Relaxed surfaces of ZrTi2N2 (P-3m1)

Miller indices refer to the conventional cell with roughly a = 3.1 Å, c = 7.2 Å. A slab's termination, or an adsorbate's site, needn't be the most stable one. Unless it was free, the lattice is the bulk crystal's, which may come from another functional.

A (01-12) slab (10 N, 10 Ti and 5 Zr atoms, net moment 2.1 μB), relaxed in r2SCAN:
25
Lattice="3.1096 0 0 0 9.1791 0 0 0 23.9508" pbc="T T F"
N 1.555 1.735 7.464
N 1.555 7.561 7.536
Zr 0 0.004 7.632
Ti 0 3.015 7.733
Ti 0 6.247 7.813
N 0 3.25 9.706
Ti 1.555 7.695 9.74
Zr 1.555 1.569 9.817
Ti 1.555 4.655 9.821
N 0 9.095 9.839
Ti 0 0.073 11.906
N 1.555 4.859 11.857
Zr 0 3.16 11.975
Ti 0 6.248 12.045
N 1.555 1.461 12.094
Ti 1.555 1.666 14.13
Zr 1.555 4.752 14.134
N 0 6.405 14.112
N 0 3.07 14.245
Ti 1.555 7.805 14.211
Ti 0 0.074 16.138
Ti 0 3.306 16.218
Zr 0 6.316 16.318
N 1.555 7.939 16.414
N 1.555 4.586 16.487

A (01-11) slab (10 N, 10 Ti and 5 Zr atoms, net moment 2.4 μB), relaxed in r2SCAN:
25
Lattice="3.1096 0 0 -1.5548 7.9057 0 0 0 26.831" pbc="T T F"
N 0 5.938 8.223
Ti 1.555 4.657 8.263
Zr 1.555 7.495 8.576
N 1.555 1.214 8.729
Ti 0 2.45 9.187
Ti 0 5.707 10.425
N 1.555 7.044 10.743
Zr 1.555 0.703 11.013
N 0 2.314 11.209
Ti 1.555 3.654 11.529
Ti 1.555 6.816 12.825
N 1.555 0.214 13.232
Zr 0 1.835 13.415
N 1.555 3.455 13.599
Ti 0 4.759 14.006
Ti 1.555 0.015 15.302
N 0 1.355 15.622
Zr 1.555 2.966 15.818
N 0 4.531 16.088
Ti 1.555 5.869 16.406
Ti 0 1.22 17.644
N 1.555 2.456 18.102
Zr 0 4.08 18.255
N 1.555 5.637 18.608
Ti 0 6.918 18.568

A (01-13) slab (12 N, 12 Ti and 6 Zr atoms, net moment 1.3 μB), relaxed in r2SCAN:
30
Lattice="3.1096 0 0 -1.5548 10.9781 0 0 0 25.2993" pbc="T T F"
N 1.555 1.574 7.599
Ti 0 2.849 7.581
Zr 1.555 10.931 8.147
N 0 9.337 8.387
Ti 1.555 8.124 8.911
N 0 3.696 9.394
Ti 1.555 5.081 9.388
Zr 1.555 2.001 9.927
N 0 0.373 10.304
Ti 0 9.967 10.521
Ti 0 6.94 11.137
N 1.555 5.564 11.342
Zr 0 3.949 11.737
N 1.555 2.323 12.207
Ti 0 0.958 12.285
Ti 1.555 8.952 13.014
N 0 7.586 13.092
Zr 1.555 5.96 13.562
N 0 4.345 13.958
Ti 1.555 2.969 14.162
Ti 0 10.92 14.779
N 1.555 9.536 14.995
Zr 0 7.908 15.373
Ti 0 4.828 15.912
N 1.555 6.213 15.905
Ti 0 1.785 16.388
N 1.555 0.572 16.912
Zr 1.555 9.957 17.152
Ti 1.555 7.06 17.718
N 0 8.335 17.701

A (0001) slab (4 N, 4 Ti and 2 Zr atoms, net moment 2.1 μB), relaxed in r2SCAN with the first 4 atoms held:
10
Lattice="3.1096 0 0 -1.5548 2.693 0 0 0 27.3433" pbc="T T F"
N 0 1.795 11.388
Ti 1.555 0.898 12.41
Ti 0 1.795 14.933
N 1.555 0.898 15.955
Ti 0 1.795 7.513
N 1.555 0.898 8.503
Zr 0 0 9.959
Zr 0 0 17.384
N 0 1.795 18.841
Ti 1.555 0.898 19.83
